Relaxed surfaces of Sc4CO3 (R-3m)

Miller indices refer to the conventional cell with roughly a = 3.2 Å, c = 30.8 Å. A slab's termination, or an adsorbate's site, needn't be the most stable one. Unless it was free, the lattice is the bulk crystal's, which may come from another functional.

A (0001) slab (2 C, 6 O and 8 Sc atoms), relaxed in r2SCAN with the first 8 atoms held:
16
Lattice="3.1972 0 0 -1.5986 2.7689 0 0 0 34.2189" pbc="T T F"
O 1.599 0.923 12.416
Sc 0 1.846 13.884
C 0 0 15.13
Sc 1.599 0.923 16.375
O 0 1.846 17.844
Sc 0 0 19.078
O 1.599 0.923 20.326
Sc 0 1.846 21.575
O 0 0 7.753
Sc 1.599 0.923 8.499
O 0 1.846 9.945
Sc 0 0 11.237
O 0 0 22.799
Sc 1.599 0.923 24.235
C 0 1.846 25.536
Sc 0 0 26.723

A (01-18) slab (5 C, 15 O and 20 Sc atoms), relaxed in r2SCAN:
40
Lattice="3.1972 0 0 0 12.7493 0 0 0 24.0628" pbc="T T F"
O 0 6.139 7.518
Sc 1.599 7.999 7.519
C 0 9.59 7.46
Sc 1.599 11.091 7.522
O 0 0.059 7.576
O 0 3.167 7.572
Sc 1.599 4.693 7.631
Sc 1.599 1.587 7.701
O 1.599 4.651 9.728
C 1.599 7.937 9.715
Sc 0 9.478 9.706
Sc 0 0.033 9.777
Sc 0 3.078 9.806
Sc 0 6.383 9.804
O 1.599 11.217 9.779
O 1.599 1.55 9.865
Sc 1.599 1.517 12.034
C 0 6.335 12.031
Sc 1.599 7.89 11.982
O 0 9.625 12.005
Sc 1.599 11.153 12.029
O 0 12.71 12.031
O 0 3.045 12.058
Sc 1.599 4.78 12.081
O 1.599 11.12 14.198
O 1.599 1.453 14.283
C 1.599 4.733 14.348
Sc 0 6.287 14.259
O 1.599 8.019 14.334
Sc 0 9.592 14.257
Sc 0 12.637 14.286
Sc 0 3.192 14.357
Sc 1.599 7.977 16.432
Sc 1.599 11.083 16.362
Sc 1.599 1.579 16.54
Sc 1.599 4.671 16.544
O 0 6.531 16.544
O 0 9.503 16.491
O 0 12.611 16.486
C 0 3.08 16.602

A (0 1 -1 11) slab (6 C, 18 O and 24 Sc atoms), relaxed in r2SCAN with the first 18 atoms held:
48
Lattice="3.1972 0 0 1.5986 14.5293 0 0 0 26.4186" pbc="T T F"
Sc 1.599 11.247 11.046
O 3.197 12.942 11.411
Sc 1.599 14.47 11.614
O 1.599 1.479 11.826
Sc 3.197 3.017 12.038
O 1.599 4.545 12.24
Sc 3.197 6.24 12.606
C 1.599 7.776 12.816
Sc 3.197 9.312 13.026
O 1.599 11.007 13.392
Sc 3.197 12.535 13.594
O 1.599 14.073 13.807
Sc 1.599 1.082 14.019
O 3.197 2.61 14.221
Sc 1.599 4.305 14.587
C 3.197 5.841 14.797
Sc 1.599 7.377 15.007
O 3.197 9.072 15.373
O 1.599 2.58 7.624
Sc 3.197 3.784 7.696
O 1.599 5.373 7.999
Sc 3.197 6.914 8.187
O 1.599 8.332 8.325
Sc 3.197 10.134 8.642
C 1.599 11.704 8.844
Sc 3.197 13.161 9.121
O 3.197 0.301 9.462
Sc 1.599 1.801 9.556
O 3.197 3.416 9.83
Sc 1.599 4.969 10.131
O 3.197 6.495 10.267
Sc 1.599 8.182 10.627
C 3.197 9.733 10.806
Sc 1.599 10.622 15.577
O 3.197 12.16 15.711
Sc 1.599 13.654 15.996
O 1.599 0.663 16.226
Sc 3.197 2.379 16.569
C 1.599 3.915 16.889
Sc 3.197 5.517 17.013
O 1.599 7.288 17.232
Sc 3.197 8.716 17.433
O 1.599 10.184 17.81
Sc 3.197 11.753 17.825
O 1.599 13.239 18.186
Sc 1.599 0.319 18.416
C 3.197 1.803 18.763
Sc 1.599 3.263 19.027

A (01-15) slab (10 C, 30 O and 40 Sc atoms), relaxed in r2SCAN:
80
Lattice="3.1972 0 0 0 22.744 0 0 0 27.5532" pbc="T T F"
O 0 13.885 7.736
Sc 0 1.222 7.925
Sc 1.599 12.676 7.943
O 1.599 22.494 8.131
O 0 11.17 8.198
Sc 1.599 9.49 8.47
Sc 0 20.885 8.461
C 0 8.031 8.68
C 1.599 19.404 8.689
Sc 1.599 6.492 9.036
Sc 0 17.893 9.033
O 0 4.784 9.401
O 1.599 16.142 9.402
Sc 1.599 3.355 9.589
Sc 0 14.759 9.591
O 0 1.801 10.042
O 1.599 13.154 9.976
Sc 1.599 0.26 10.283
Sc 0 11.573 10.42
O 1.599 10.042 10.611
O 0 21.454 10.632
Sc 0 8.377 10.902
Sc 1.599 19.759 10.898
C 1.599 6.867 11.219
C 0 18.249 11.219
Sc 0 5.357 11.576
Sc 1.599 16.743 11.585
O 1.599 3.621 11.841
O 0 15.003 11.803
Sc 0 2.156 12.174
Sc 1.599 13.498 12.184
O 1.599 0.64 12.533
O 0 12.015 12.609
Sc 1.599 10.488 12.79
Sc 0 21.848 12.803
O 0 8.985 13.187
O 1.599 20.359 13.161
Sc 1.599 7.263 13.429
Sc 0 18.644 13.434
C 0 5.754 13.777
C 1.599 17.126 13.777
Sc 1.599 4.245 14.124
Sc 0 15.608 14.119
O 0 2.523 14.366
O 1.599 13.893 14.392
Sc 0 12.404 14.75
Sc 1.599 1.02 14.764
O 0 22.236 14.944
O 1.599 10.868 15.02
Sc 0 9.352 15.38
Sc 1.599 20.753 15.369
O 1.599 7.887 15.713
O 0 19.248 15.75
Sc 0 6.151 15.978
Sc 1.599 17.509 15.968
C 1.599 4.641 16.334
C 0 16.003 16.334
Sc 0 3.131 16.651
Sc 1.599 14.493 16.655
O 1.599 1.466 16.943
O 0 12.798 16.921
Sc 0 22.679 17.133
Sc 1.599 11.248 17.27
O 0 9.706 17.512
O 1.599 21.098 17.577
Sc 1.599 8.153 17.964
Sc 0 19.493 17.962
O 0 6.724 18.152
O 1.599 18.11 18.151
Sc 1.599 5.016 18.518
Sc 0 16.359 18.52
C 0 3.477 18.873
C 1.599 14.848 18.865
Sc 1.599 2.018 19.084
Sc 0 13.367 19.092
O 0 0.338 19.356
O 1.599 11.758 19.423
Sc 0 10.286 19.628
Sc 1.599 21.576 19.61
O 0 20.367 19.818
